Relaxed point defects in KZn4P3 (P4/mmm)

Each is one defect in a periodic cell, named by the atoms that it adds and removes. Nearby atoms may have rearranged, and its site needn't be the most stable one. Unless it was free, the lattice is the bulk crystal's, which may come from another functional.

One P vacancy (K8P23Zn32, charge +1), relaxed in r2SCAN:
63
Lattice="-8.0278 -8.0278 0 8.0278 -8.0278 0 0 -8.0278 9.9375" pbc="T T T"
K -0.007 -16.053 0.064
P -2.028 -10.052 2.05
P 2.017 -10.039 2.061
P -2.033 -6.005 2.052
P 2.018 -6.006 2.059
P -1.965 -14.085 2.184
P 1.935 -14.082 2.172
P -6.09 -9.993 2.174
P 6.065 -9.995 2.19
Zn -0.008 -10.036 3.313
Zn -2 -8.028 3.314
Zn 1.998 -8.018 3.344
Zn -0.009 -6.02 3.31
Zn 3.997 -14.056 3.369
Zn -4.024 -14.049 3.391
Zn -6.034 -12.04 3.392
Zn -2.007 -12.036 3.399
Zn 1.991 -12.033 3.391
Zn 6.019 -12.048 3.401
Zn -4.026 -10.018 3.368
Zn 4.003 -10.031 3.392
Zn -1.988 -16.051 3.51
Zn 1.929 -16.05 3.513
Zn -0.01 -17.985 3.563
Zn -0.012 -14.126 3.568
P 3.986 -16.056 4.94
P -3.99 -16.062 4.989
P -4.016 -12.044 4.964
P -0.001 -12.042 4.966
P 4.013 -12.048 4.965
P -0.001 -8.029 4.965
P 0.001 -4.014 4.963
Zn 0.007 -17.985 6.361
Zn -1.941 -16.059 6.421
Zn 1.967 -16.056 6.399
Zn 0.006 -14.126 6.363
Zn 4.023 -14.056 6.543
Zn -6.022 -12.044 6.535
Zn -1.997 -12.039 6.535
Zn 2.007 -12.038 6.533
Zn 6.034 -12.047 6.537
Zn -4.006 -10.029 6.538
Zn -4.004 -14.059 6.558
Zn 0.01 -10.039 6.619
Zn 4.027 -10.035 6.557
Zn -1.997 -8.037 6.586
Zn 2 -8.03 6.613
Zn 0.01 -6.02 6.616
P 1.963 -18.019 7.74
P 1.96 -14.091 7.738
P -1.94 -18.027 7.757
P -1.94 -14.088 7.754
P -5.999 -14.033 7.878
P 6.013 -14.042 7.868
P -2.018 -10.05 7.871
P 2.032 -10.051 7.88
K -4.012 -20.067 9.935
K 0.001 -20.07 9.934
K -4.014 -16.056 9.934
K 0.005 -16.055 9.864
K 4.012 -16.057 9.932
K -4.015 -12.043 9.933
K 0 -12.041 9.934

One P vacancy (K8P23Zn32, charge -1), relaxed in r2SCAN:
63
Lattice="-8.0278 -8.0278 0 8.0278 -8.0278 0 0 -8.0278 9.9375" pbc="T T T"
K -0.004 -16.055 0.081
P -2.023 -14.071 2.119
P -2.048 -10.022 2.074
P 1.989 -10.042 2.054
P 6.014 -10.003 2.118
P -2.052 -6.03 2.072
P 1.998 -6.009 2.057
P 1.924 -14.143 2.235
P -6.105 -9.92 2.24
Zn -0.019 -10.018 3.327
Zn -0.016 -6.033 3.314
Zn -4.028 -14.066 3.379
Zn 3.974 -14.102 3.423
Zn -6.037 -12.022 3.359
Zn -2.036 -12.032 3.361
Zn 1.985 -12.043 3.367
Zn 5.988 -12.042 3.355
Zn -4.052 -9.973 3.421
Zn 4.002 -10.008 3.362
Zn -2.019 -8.024 3.431
Zn 1.995 -8.028 3.415
Zn -0.084 -18.03 3.518
Zn -0.087 -14.064 3.512
Zn -1.861 -16.05 3.602
Zn 1.761 -16.04 3.82
P 3.932 -8.03 4.924
P -4.015 -12.042 4.964
P -0.002 -12.04 4.97
P 4.011 -12.042 4.963
P -3.934 -8.024 5.006
P -0.002 -8.03 4.965
P 0 -4.014 4.958
Zn -1.762 -16.07 6.11
Zn 1.859 -16.059 6.328
Zn 0.085 -18.045 6.418
Zn 0.081 -14.08 6.413
Zn -3.981 -14.111 6.505
Zn -4.003 -10.019 6.547
Zn 4.048 -9.983 6.502
Zn -1.996 -8.029 6.518
Zn 2.016 -8.033 6.5
Zn 4.024 -14.072 6.565
Zn -5.994 -12.051 6.567
Zn -1.993 -12.06 6.568
Zn 2.036 -12.042 6.573
Zn 6.039 -12.039 6.557
Zn 0.015 -10.025 6.617
Zn 0.015 -6.04 6.599
P -1.928 -17.969 7.691
P -1.927 -14.159 7.688
P 2.022 -18.039 7.809
P 2.013 -14.079 7.812
P -5.984 -14.062 7.854
P 6.037 -14.039 7.875
P -2 -10.047 7.873
P 2.05 -10.026 7.859
K 0.002 -16.056 9.848
K -0.001 -20.07 9.934
K -4.014 -16.056 9.935
K 4.014 -16.056 9.933
K -4.016 -12.042 9.933
K 0 -12.042 9.934
K 4.015 -12.042 9.931

One Zn vacancy (K8P24Zn31, charge -2), relaxed in r2SCAN:
63
Lattice="-8.0278 -8.0278 0 8.0278 -8.0278 0 0 -8.0278 9.9375" pbc="T T T"
K 0 -16.017 0.047
K -4.007 -12.046 0.027
K 4.007 -12.048 0.027
K -4.02 -8.017 0.026
K 0 -8.05 0.002
K 4.02 -8.019 0.027
K -0.001 -3.992 0.009
K 0.001 -12.078 0.056
P -2.062 -14.042 2.005
P 2.048 -14.044 2.01
P -6.032 -10.016 2.13
P -2.009 -10.049 2.126
P 1.997 -10.049 2.127
P 6.019 -10.023 2.124
P -1.949 -6.019 2.079
P 1.943 -6.016 2.08
Zn 4.011 -14.052 3.229
Zn -4.019 -14.046 3.236
Zn -1.821 -15.921 3.333
Zn 1.803 -15.915 3.347
Zn -1.835 -12.17 3.35
Zn -0.007 -18.082 3.418
Zn 1.826 -12.172 3.354
Zn -6.024 -12.043 3.401
Zn 6.012 -12.047 3.402
Zn -4.02 -10.034 3.412
Zn -0.007 -10.026 3.418
Zn 4.009 -10.034 3.411
Zn -2.014 -8.023 3.394
Zn 2.003 -8.021 3.391
Zn -0.003 -6.024 3.425
P -0.006 -16.098 5.004
P -4.014 -16.041 4.955
P 4.009 -16.04 4.956
P -4.016 -12.054 4.962
P 4.011 -12.056 4.961
P -0.003 -12.023 5.003
P -0.002 -8.02 4.987
P -0.002 -4.043 4.991
Zn 0.008 -18.025 6.531
Zn -2.019 -16.063 6.543
Zn 2.025 -16.065 6.546
Zn -4.01 -14.053 6.546
Zn 0.005 -14.062 6.465
Zn 4.019 -14.052 6.545
Zn -6 -12.048 6.537
Zn -2.018 -12.047 6.547
Zn 2.024 -12.047 6.548
Zn 6.008 -12.044 6.539
Zn 0.007 -10.104 6.531
Zn -4.008 -10.037 6.542
Zn 4.021 -10.039 6.541
Zn -2.025 -8.037 6.533
Zn 2.033 -8.04 6.531
Zn 0.004 -6.041 6.58
P -1.992 -14.054 7.848
P 2.002 -14.055 7.847
P -2.005 -18.073 7.861
P 2.018 -18.075 7.862
P -6.015 -14.057 7.858
P 6.022 -14.054 7.859
P -2.006 -10.031 7.862
P 2.02 -10.033 7.863

One interstitial P atom (K8P25Zn32, charge +1), loosely relaxed in r2SCAN:
65
Lattice="-8.0278 -8.0278 0 8.0278 -8.0278 0 0 -8.0278 9.9375" pbc="T T T"
K 3.91 -8.009 0.007
P -6.003 -6.816 0
K -3.899 -3.994 0.003
K 3.981 -4.038 0.004
P 2.007 -13.937 2.019
P -6.031 -10.036 2.03
P -2.073 -14.053 2.078
P 1.995 -9.948 2.081
P -1.959 -6.025 2.086
P 2.003 -5.993 2.065
P -1.981 -10.066 2.187
P 5.967 -10.055 2.18
Zn 2.004 -16.05 3.275
Zn -0.042 -14.055 3.274
Zn 4.053 -14.033 3.307
Zn 0.013 -18.074 3.359
Zn -2.043 -16.035 3.427
Zn -4.052 -14.049 3.4
Zn -2.009 -12.074 3.444
Zn 6.03 -12.064 3.436
Zn -6.03 -12.02 3.36
Zn 2.005 -11.908 3.37
Zn -4.05 -10.052 3.364
Zn 0.024 -10.008 3.43
Zn 3.967 -10.009 3.441
Zn -1.989 -8.012 3.428
Zn 2.001 -7.963 3.41
Zn 0.026 -6.028 3.391
P 0.039 -16.067 4.898
P 0.055 -12.134 4.919
P 3.968 -12.106 4.94
P -4.058 -8.029 4.903
P -4.061 -16.059 5.037
P -4.062 -12.117 5.008
P 0.041 -8.034 5.032
P 0.044 -4.092 4.999
Zn 0.044 -18.053 6.484
Zn -1.982 -16.046 6.509
Zn 2.005 -16.019 6.527
Zn 0.033 -14.069 6.532
Zn 3.973 -14.073 6.534
Zn -2.003 -12.08 6.48
Zn 6.006 -12.074 6.493
Zn -4.034 -10.014 6.514
Zn -2.024 -8.021 6.517
Zn 2.013 -12.039 6.582
Zn -6.013 -11.921 6.558
Zn 0.033 -10.069 6.555
Zn 4.003 -10.057 6.582
Zn -0.054 -6.03 6.634
Zn -3.983 -14.054 6.65
Zn 2.006 -8.033 6.656
P -1.951 -18.094 7.757
P -1.952 -14.055 7.85
P 5.955 -14.056 7.85
P -2.025 -10.075 7.752
P 2.015 -17.992 7.858
P 2.002 -14.04 7.871
P -6.036 -13.947 7.913
P 2.011 -10.044 7.9
K -0.118 -20.047 9.936
K -3.401 -16.343 9.935
K 7.439 -16.335 9.934
K 0.11 -16.033 9.935
K 0.019 -12.064 9.932

One interstitial P atom (K8P25Zn32, charge +3), loosely relaxed in r2SCAN:
65
Lattice="-8.0278 -8.0278 0 8.0278 -8.0278 0 0 -8.0278 9.9375" pbc="T T T"
P -2.075 -14.033 2.013
P 2.067 -14.017 2.021
P -2.01 -5.985 1.994
P 1.995 -5.981 1.995
P -2.075 -10.007 2.056
P 2.043 -9.993 2.064
P -6.181 -10.022 2.193
P 6.178 -10.021 2.197
P -0.002 -16.83 2.408
Zn -0.006 -13.866 3.087
Zn -4.073 -13.947 3.322
Zn 4.062 -13.944 3.327
Zn -2.057 -12.018 3.344
Zn -1.985 -7.978 3.323
Zn 1.966 -7.967 3.339
Zn -0.008 -6.098 3.266
Zn -6.056 -12.128 3.438
Zn 6.048 -12.133 3.437
Zn 2.027 -12.003 3.353
Zn -0.024 -10.041 3.357
Zn -2.209 -15.858 3.518
Zn 2.195 -15.843 3.527
Zn -3.964 -9.944 3.512
Zn 3.922 -9.941 3.526
Zn -0.013 -18.489 3.999
P -0.001 -16.23 4.843
P -0.004 -12.149 4.89
P -4.056 -11.97 4.932
P 4.067 -11.964 4.927
P -0.002 -8.106 4.944
P -4.075 -15.969 4.982
P 4.081 -15.973 4.98
P 0.003 -4.365 5.075
Zn -2.038 -16.033 6.544
Zn 2.038 -16.044 6.532
Zn -1.999 -12.014 6.494
Zn 2.019 -12.025 6.481
Zn 0.009 -10.089 6.481
Zn -4.012 -14.001 6.569
Zn 0.009 -13.968 6.552
Zn 4.04 -14.02 6.569
Zn -5.998 -12.051 6.595
Zn 6.008 -12.05 6.595
Zn -3.987 -10.013 6.564
Zn 4.009 -10.019 6.564
Zn -1.968 -8.02 6.566
Zn 1.986 -8.03 6.557
Zn 0.005 -18.075 6.703
Zn 0.012 -6.158 6.729
P -2.017 -18.031 7.843
P 2.032 -18.036 7.837
P -1.982 -14.029 7.793
P 2.005 -14.038 7.781
P 2.005 -10.053 7.818
P -1.983 -10.04 7.826
P -5.968 -14.048 7.895
P 5.994 -14.039 7.901
K 0.018 -7.937 9.504
K 0.004 -20.006 9.916
K -3.986 -16.027 9.908
K 0.001 -16.025 9.895
K 3.993 -16.017 9.903
K 0.004 -12.051 9.851
K -4.003 -12.014 9.892
K 4.006 -12.023 9.891

One interstitial P atom (K8P25Zn32, charge -1), loosely relaxed in r2SCAN:
65
Lattice="-8.0278 -8.0278 0 8.0278 -8.0278 0 0 -8.0278 9.9375" pbc="T T T"
K 0.018 -8.039 0.047
K 4.04 -12.068 0.151
P -2.154 -13.931 1.875
P -5.843 -10.191 1.877
P 1.981 -14.114 2.102
P 2.042 -10.09 2.134
P -1.923 -10.007 2.067
P 6.075 -10 2.108
P 1.957 -6.084 2.065
P -2.006 -6.006 2.136
Zn 0.142 -18.224 3.171
Zn 2.178 -16.195 3.189
Zn -2.153 -15.947 3.21
Zn -0.115 -13.929 3.171
Zn -4.051 -14.048 3.334
Zn -5.967 -12.091 3.332
Zn -2.029 -12.026 3.325
Zn -3.945 -10.063 3.339
Zn 4.013 -14.088 3.419
Zn 1.991 -12.092 3.445
Zn 6.065 -12.025 3.434
Zn 4.043 -10.026 3.424
Zn 1.98 -8.056 3.416
Zn -1.931 -8.034 3.423
Zn 0.029 -10.025 3.459
Zn 0.01 -6.07 3.463
P 0.751 -16.817 4.958
P -0.7 -15.338 4.966
P -3.991 -12.066 4.963
P 4.035 -12.065 4.96
P -0.044 -11.977 4.964
P -3.851 -8.093 4.957
P 0.026 -8.05 4.965
P 3.895 -8.007 4.967
P 0.086 -4.12 4.963
Zn 4.017 -14.103 6.497
Zn 2.004 -12.097 6.486
Zn 6.076 -12.032 6.477
Zn 0.038 -10.031 6.471
Zn 4.058 -10.039 6.495
Zn 1.979 -8.063 6.51
Zn -1.933 -8.043 6.508
Zn 0.012 -6.073 6.47
Zn -4.043 -14.055 6.592
Zn -5.958 -12.101 6.595
Zn -2.019 -12.034 6.6
Zn -3.927 -10.075 6.587
Zn 2.193 -16.206 6.72
Zn -2.144 -15.959 6.722
Zn 0.16 -18.225 6.755
Zn -0.107 -13.929 6.754
P -1.937 -18.038 7.816
P 1.989 -14.124 7.817
P 6.022 -14.034 7.787
P 2.056 -10.093 7.792
P -6.064 -14.117 7.863
P -1.91 -10.013 7.864
P 2.202 -18.224 8.047
P -2.145 -13.938 8.051
K 4.036 -12.056 9.777
K 0.022 -20.089 9.935
K -3.998 -16.077 9.929
K 4.031 -16.075 9.933
K 0.021 -12.059 9.929
K 0.014 -8.049 9.883

One interstitial P atom (K8P25Zn32, charge +2, atomic moments summing to 0.6 μB), relaxed in r2SCAN:
65
Lattice="-8.0278 -8.0278 0 8.0278 -8.0278 0 0 -8.0278 9.9375" pbc="T T T"
K 4.04 -12.013 0.007
K 0.001 -11.89 0.002
K 0.004 -8.089 0.002
K -4.046 -7.999 0.018
K 4.048 -8.008 0.002
K 3.984 -3.998 0.012
P 0.08 -1.943 1.076
P -2.031 -14.037 2.075
P 2.003 -14.023 2.084
P -2.011 -10.008 2.063
P 2.028 -10.001 2.069
P -2.019 -5.984 2.076
P 2.001 -5.985 2.079
P 6.182 -10.022 2.182
P -6.108 -10.024 2.267
Zn -0.019 -14.035 3.345
Zn -2.024 -16.001 3.428
Zn -4.027 -14.017 3.36
Zn 4.006 -14.004 3.359
Zn 6.024 -12.059 3.439
Zn -1.962 -12.039 3.36
Zn 1.955 -12.029 3.369
Zn 0 -9.995 3.38
Zn -1.977 -7.976 3.362
Zn 1.969 -7.976 3.371
Zn -0.009 -5.986 3.362
Zn 2.004 -15.966 3.465
Zn -6.029 -12.092 3.485
Zn -3.807 -10.004 3.574
Zn 3.84 -10.006 3.564
Zn 0.005 -18.043 3.785
P 4.007 -16.024 4.944
P -4.015 -12.009 4.947
P -0.01 -20.086 5.022
P -0.014 -15.993 5.005
P 0.001 -12.011 4.96
P 4.027 -11.977 4.953
P 0 -8.012 4.965
P 4.018 -8.033 4.957
Zn -2.026 -16.057 6.54
Zn 2.017 -16.052 6.528
Zn -4.001 -14.023 6.516
Zn 4.023 -14.033 6.517
Zn -5.993 -11.992 6.54
Zn 0.004 -13.986 6.564
Zn -2.007 -11.993 6.561
Zn 2.009 -11.984 6.574
Zn 6.002 -11.976 6.555
Zn -4.002 -9.995 6.614
Zn -0.005 -10.014 6.614
Zn 3.979 -9.999 6.646
Zn -1.988 -8.012 6.55
Zn 1.984 -8.036 6.577
Zn 0.008 -6.004 6.583
Zn -0.007 -18.016 6.678
P -5.973 -14.01 7.798
P -2.036 -14.045 7.793
P 2.049 -14.041 7.79
P 5.988 -13.993 7.801
P -2.026 -18.027 7.89
P 2.017 -18.034 7.87
P -2.012 -10.002 7.877
P 1.978 -10.008 7.926
K -0.008 -23.379 9.722
K -0.004 -12.619 9.712

One interstitial K atom (K9P24Zn32, charge +1), relaxed in r2SCAN:
65
Lattice="-8.0278 -8.0278 0 8.0278 -8.0278 0 0 -8.0278 9.9375" pbc="T T T"
K 0 -12.027 0.016
K 4.008 -12.028 0.016
K -6.002 -8.034 0.01
K -3.111 -8.019 0.009
K 0.227 -8.023 0.011
K 3.792 -8.025 0.014
K 7.148 -8.017 0.016
K 0.004 -4.016 0.015
K 4.004 -4.018 0.014
P -2.041 -14.032 2.117
P -1.987 -10.052 2.125
P 2 -10.03 2.111
P 5.988 -10.048 2.126
P -1.984 -6.007 2.12
P 2.001 -6.022 2.111
P 2.001 -13.994 2.173
P -6.033 -10.092 2.192
Zn -0.034 -18.06 3.42
Zn 2.001 -16.052 3.438
Zn -2.027 -16.05 3.415
Zn -4.03 -14.054 3.406
Zn 4.031 -14.052 3.404
Zn -0.028 -14.05 3.403
Zn -2.011 -12.045 3.418
Zn 6.017 -12.044 3.417
Zn -3.999 -10.04 3.412
Zn 0.006 -10.035 3.409
Zn 3.996 -10.031 3.408
Zn -2.001 -8.029 3.415
Zn 2.002 -8.026 3.408
Zn 0.006 -6.03 3.409
Zn -6.028 -12.085 3.465
Zn 2.002 -12.001 3.459
P -4.01 -16.058 4.985
P -0.005 -16.06 4.98
P -4.002 -12.052 4.985
P -0.016 -12.05 4.982
P 8.009 -12.052 4.988
P 4.026 -12.05 4.98
P -4.014 -8.036 4.98
P -0.01 -8.034 4.984
Zn -1.986 -16.057 6.546
Zn 2.008 -12.09 6.511
Zn -6.019 -12.015 6.519
Zn -2.004 -12.044 6.547
Zn 6.018 -12.047 6.549
Zn -2.025 -8.031 6.549
Zn 2.007 -8.026 6.517
Zn 0.018 -18.07 6.559
Zn 2.008 -16.068 6.559
Zn -3.984 -14.057 6.566
Zn 0.02 -14.058 6.555
Zn 3.999 -14.06 6.555
Zn -4.028 -10.042 6.557
Zn -0.025 -10.038 6.556
Zn 4.04 -10.037 6.552
Zn -0.026 -6.03 6.567
P -1.979 -18.077 7.84
P -6.019 -14.001 7.792
P -1.969 -14.031 7.841
P 5.989 -14.033 7.843
P 2.009 -10.089 7.78
P -2.034 -10.049 7.843
P 2.01 -18.068 7.861
P 2.009 -14.059 7.856

One interstitial Zn atom (K8P24Zn33, charge +2), loosely relaxed in r2SCAN:
65
Lattice="-8.0278 -8.0278 0 8.0278 -8.0278 0 0 -8.0278 9.9375" pbc="T T T"
K 0.061 -7.982 -0.001
K 3.947 -7.981 -0.001
K -3.753 -3.759 0.005
P 2.003 -6.026 2.048
P -2.035 -14.053 2.068
P -6.027 -10.064 2.058
P -2.01 -10.046 2.139
P 2 -10.02 2.067
P 6.015 -10.044 2.139
P -1.99 -6.025 2.063
P 2.007 -14.052 2.195
Zn 0.008 -18.094 3.384
Zn 2.003 -16.162 3.416
Zn -2.031 -16.05 3.398
Zn -4.043 -14.066 3.352
Zn -0.096 -14.073 3.407
Zn 4.108 -14.073 3.417
Zn -6.027 -12.066 3.359
Zn -2.018 -12.059 3.41
Zn 6.022 -12.059 3.407
Zn 2.003 -11.95 3.423
Zn -4.034 -10.071 3.383
Zn 0.007 -10.045 3.39
Zn 3.995 -10.041 3.386
Zn -1.997 -8.023 3.392
Zn 2.002 -8.011 3.363
Zn 0.019 -6.041 3.352
P 0.017 -16.086 4.945
P -4.031 -8.053 4.948
P -4.036 -12.107 4.986
P 0.026 -12.108 4.951
P 3.991 -12.112 4.955
P 0.02 -8.055 4.982
P 3.989 -8.057 4.984
P 0.019 -4.087 4.985
Zn -1.993 -16.06 6.531
Zn -3.926 -14.086 6.529
Zn -1.989 -12.068 6.527
Zn 6.017 -12.064 6.538
Zn -6.018 -11.95 6.508
Zn 2.009 -8.134 6.518
Zn -2.014 -8.035 6.538
Zn -0.099 -6.062 6.514
Zn 0.014 -18.074 6.554
Zn 2.009 -16.056 6.555
Zn 0.014 -14.08 6.581
Zn 4.004 -14.079 6.58
Zn 2.01 -12.075 6.581
Zn -4.02 -10.051 6.555
Zn 0.023 -10.078 6.552
Zn 4 -10.074 6.555
P -6.029 -14.054 7.736
P -2.007 -18.073 7.798
P -1.998 -10.051 7.797
P 2.01 -18.051 7.871
P -1.989 -14.063 7.866
P 2.007 -14.069 7.873
P 6.006 -14.063 7.872
P 2.01 -10.065 7.878
K -0.267 -19.816 9.935
K -3.735 -16.327 9.933
K 7.745 -16.324 9.931
Zn -6.023 -14.101 9.934
K 0.052 -12.102 9.93
K 3.957 -12.1 9.931

P in place of one K atom (K7P25Zn32, charge -2), loosely relaxed in r2SCAN:
64
Lattice="-8.0278 -8.0278 0 8.0278 -8.0278 0 0 -8.0278 9.9375" pbc="T T T"
K 0.021 -12.373 0.038
K 4.317 -8.036 0.042
K -3.944 -4.081 0.006
P -1.145 -14.977 1.702
P -2.592 -13.412 1.759
P 2.029 -10.059 2.034
P -2.002 -9.892 2.047
P 2.259 -14.054 2.114
P 6.041 -10.274 2.104
P -5.99 -10.069 2.064
P -1.969 -6.069 2.069
P 1.853 -6.033 2.056
Zn -4.153 -13.998 3.34
Zn 2.063 -12.057 3.339
Zn 4.034 -10.094 3.328
Zn 0.012 -10.04 3.298
Zn 2.012 -8.042 3.3
Zn 0.039 -18.165 3.357
Zn -1.893 -16.301 3.43
Zn 2.084 -16.093 3.351
Zn 0.223 -14.185 3.375
Zn 6.033 -12.17 3.405
Zn -6.025 -12.066 3.364
Zn -2.023 -11.882 3.361
Zn -3.992 -10.02 3.354
Zn -1.984 -8.002 3.385
Zn -0.034 -6.058 3.417
Zn 4.139 -14.066 3.452
P -3.899 -15.97 4.804
P -0.05 -12.2 4.801
P 0.047 -8.107 4.949
P 0.14 -16.217 5.017
P -4.05 -11.981 4.963
P 4.024 -12.02 4.963
P -3.973 -8.033 5.009
P 0.025 -4.083 5.01
Zn 1.996 -12.095 6.407
Zn 4.085 -10.017 6.425
Zn 2.051 -8.012 6.44
Zn -1.948 -16.063 6.474
Zn 0.028 -14.118 6.478
Zn 4.025 -14.061 6.548
Zn -3.959 -14.043 6.469
Zn -1.983 -12.089 6.451
Zn 6.044 -12.045 6.54
Zn -0.003 -10.067 6.478
Zn 0.08 -18.113 6.645
Zn 2.064 -16.123 6.649
Zn -5.977 -12.039 6.582
Zn -4.011 -10.072 6.584
Zn -1.965 -8.065 6.576
Zn 0.033 -6.076 6.589
P 2.041 -10.053 7.66
P -1.995 -18.041 7.821
P -5.942 -14.084 7.799
P -1.968 -14.071 7.794
P 6.031 -14.057 7.822
P 2 -14.042 7.823
P -1.966 -10.115 7.802
P 2.065 -18.11 7.983
K 3.843 -11.847 9.644
K -4.242 -16.073 9.901
K -0.008 -16.061 9.93
K 0.029 -11.821 9.9

P in place of one Zn atom (K8P25Zn31, charge +1), loosely relaxed in r2SCAN:
64
Lattice="-8.0278 -8.0278 0 8.0278 -8.0278 0 0 -8.0278 9.9375" pbc="T T T"
K 0.002 -12.034 0.012
K 0.001 -0.012 0.002
P -6.007 -10.077 1.989
P 6.008 -10.073 1.992
P -2.009 -10.009 2.002
P 2.008 -9.999 1.999
P -2.131 -6.024 2.076
P 2.107 -6.018 2.08
P -1.682 -14.054 2.444
P 1.681 -14.055 2.441
Zn 0 -18.19 3.3
Zn -4.01 -10.048 3.286
Zn 4.006 -10.043 3.283
Zn 0 -9.889 3.323
Zn -2.047 -16.227 3.423
Zn 2.042 -16.232 3.419
Zn -5.994 -12.042 3.367
Zn 5.981 -12.046 3.36
Zn -2.01 -11.879 3.446
Zn 2.004 -11.873 3.437
Zn -2.05 -8.028 3.359
Zn 2.035 -8.02 3.364
Zn -0.016 -6.011 3.352
Zn -3.95 -14.043 3.51
Zn 3.932 -14.046 3.521
P 0.002 -14.088 3.902
P 0.003 -16.364 4.887
P 0.003 -11.724 4.921
P -0.001 -7.948 4.932
P 0 -4.073 4.93
P -4.022 -12.003 4.966
P 4.018 -12 4.969
P -4.007 -8.069 4.968
P 4.005 -8.068 4.962
Zn -1.928 -16.121 6.489
Zn 1.939 -16.119 6.499
Zn -3.998 -14.056 6.514
Zn 4.017 -14.053 6.518
Zn 0.013 -14.012 6.486
Zn -6 -12.056 6.54
Zn 6.012 -12.051 6.538
Zn -1.947 -11.978 6.507
Zn 1.96 -11.977 6.516
Zn -2.008 -8.02 6.536
Zn 2.017 -8.02 6.537
Zn 0.009 -6.014 6.527
Zn 0.007 -18.237 6.563
Zn -4.009 -10.032 6.612
Zn 4.02 -10.029 6.613
Zn 0.006 -9.868 6.563
P -1.959 -14.056 7.719
P 1.979 -14.055 7.73
P -5.996 -14.051 7.848
P 6.015 -14.05 7.845
P -1.984 -18.077 7.859
P 1.996 -18.082 7.861
P -1.99 -10.016 7.865
P 2 -10.012 7.869
K -3.973 -16.093 9.864
K 3.973 -16.082 9.862
K 0.002 -16.036 9.888
K 0.002 -12.066 9.894
K -3.974 -12.01 9.865
K 3.976 -12.024 9.86

K in place of one P atom (K9P23Zn32, charge +2), loosely relaxed in r2SCAN:
64
Lattice="-8.0278 -8.0278 0 8.0278 -8.0278 0 0 -8.0278 9.9375" pbc="T T T"
K 0.049 -7.997 0.028
K 3.965 -7.989 0.042
K 3.971 -4.051 0.036
K 0.04 -4.045 0.024
K 2.004 -14.071 0.885
P -1.778 -14.045 2.118
P 2 -10.263 2.118
P -2.007 -10.03 2.111
P 6.009 -10.025 2.109
P -6.029 -9.806 2.111
P -2.243 -6.015 2.11
P 2.005 -6.025 2.074
Zn -0.066 -6.019 3.339
Zn -0.006 -18.023 3.378
Zn -1.985 -16.047 3.397
Zn -3.962 -14.052 3.355
Zn -6.031 -11.993 3.36
Zn -1.983 -12.037 3.394
Zn 5.981 -12.035 3.389
Zn -0.003 -10.058 3.397
Zn 4.003 -10.057 3.396
Zn -4.023 -9.998 3.378
Zn 1.996 -8.078 3.371
Zn -2.045 -8.016 3.392
Zn 2.005 -15.936 3.63
Zn 0.1 -14.046 3.64
Zn 3.894 -14.046 3.634
Zn 2.003 -12.159 3.623
P -4.016 -12.042 4.917
P 0 -8.021 4.924
P 4.01 -8.023 4.926
P -0.001 -4.014 4.916
P 0.004 -16.057 5.053
P 4.014 -16.065 5.058
P 0.004 -12.044 5.053
P 4.012 -12.036 5.059
Zn -2.029 -16.032 6.549
Zn -4.014 -14.045 6.527
Zn -2.03 -12.075 6.548
Zn -6.017 -12.041 6.515
Zn 2.007 -8.023 6.525
Zn 0.004 -6.015 6.525
Zn 0.027 -18.102 6.56
Zn 6.042 -12.074 6.552
Zn 2.009 -12.03 6.646
Zn -4.027 -10.066 6.573
Zn 0.034 -10.008 6.567
Zn 3.988 -10.01 6.572
Zn -1.983 -8.005 6.551
Zn 2.011 -16.069 6.655
Zn -0.009 -14.055 6.679
Zn 4.029 -14.054 6.681
P -2.004 -18.063 7.789
P -6.018 -14.043 7.796
P -1.994 -10.043 7.793
P 2.011 -18.108 7.882
P -2.051 -14.052 7.887
P 6.071 -14.053 7.89
P 2.01 -14.047 7.932
P 2.01 -9.991 7.889
K -0.278 -19.817 9.826
K -3.741 -16.329 9.818
K -3.748 -11.773 9.828
K -0.283 -8.288 9.816

K in place of one P atom (K9P23Zn32, charge +4), relaxed in r2SCAN:
64
Lattice="-8.0278 -8.0278 0 8.0278 -8.0278 0 0 -8.0278 9.9375" pbc="T T T"
K 0.032 -8.002 0.003
K 3.98 -7.983 0.009
K 3.98 -4.058 0.01
K 0.034 -4.04 0.004
K 2.128 -14.031 1.382
P -2.021 -10.041 2.003
P 6.005 -10.02 2.004
P 2.002 -6.009 2.05
P -1.898 -14.046 2.07
P 1.997 -10.169 2.065
P -6.034 -9.887 2.059
P -2.163 -6.015 2.062
Zn -0.056 -18.092 3.298
Zn -2.049 -16.088 3.339
Zn -2.038 -11.997 3.338
Zn 6.034 -11.987 3.307
Zn -3.99 -10.071 3.306
Zn -0.053 -9.999 3.296
Zn 4.042 -9.987 3.31
Zn -1.988 -8.071 3.3
Zn -0.021 -6.011 3.341
Zn -4.026 -14.04 3.377
Zn -6.03 -12.02 3.353
Zn 1.995 -8.02 3.351
Zn -0.388 -14.053 3.814
Zn 1.991 -16.457 3.857
Zn 4.453 -14.052 3.896
Zn 1.993 -11.615 3.871
P -4.02 -12.032 4.929
P -0.014 -8.031 4.909
P 4.007 -8.036 4.929
P -0.01 -4.011 4.911
P 4 -16.056 5.002
P -0.009 -16.04 4.992
P 0 -12.073 4.994
P 3.994 -12.051 5.006
Zn -6.017 -12.058 6.546
Zn -2.046 -12.068 6.547
Zn 6.057 -12.06 6.546
Zn 0.034 -9.996 6.549
Zn 2.007 -8.017 6.533
Zn 0.01 -6.02 6.536
Zn 0.032 -18.114 6.552
Zn -2.051 -16.035 6.563
Zn -4.037 -14.052 6.574
Zn -4.017 -10.079 6.582
Zn 4.007 -9.993 6.579
Zn -1.966 -8.016 6.555
Zn 2.014 -16.056 6.689
Zn 0.002 -14.065 6.696
Zn 3.996 -14.061 6.711
Zn 2.012 -12.066 6.702
P -1.987 -18.064 7.782
P -1.981 -10.043 7.781
P 2.014 -18.091 7.865
P -6.035 -14.055 7.886
P -2.04 -14.046 7.872
P 6.047 -14.049 7.858
P 2.012 -10.014 7.86
P 1.996 -14.062 7.958
K -0.215 -19.88 9.771
K -3.792 -16.293 9.757
K -3.786 -11.807 9.762
K -0.21 -8.22 9.765
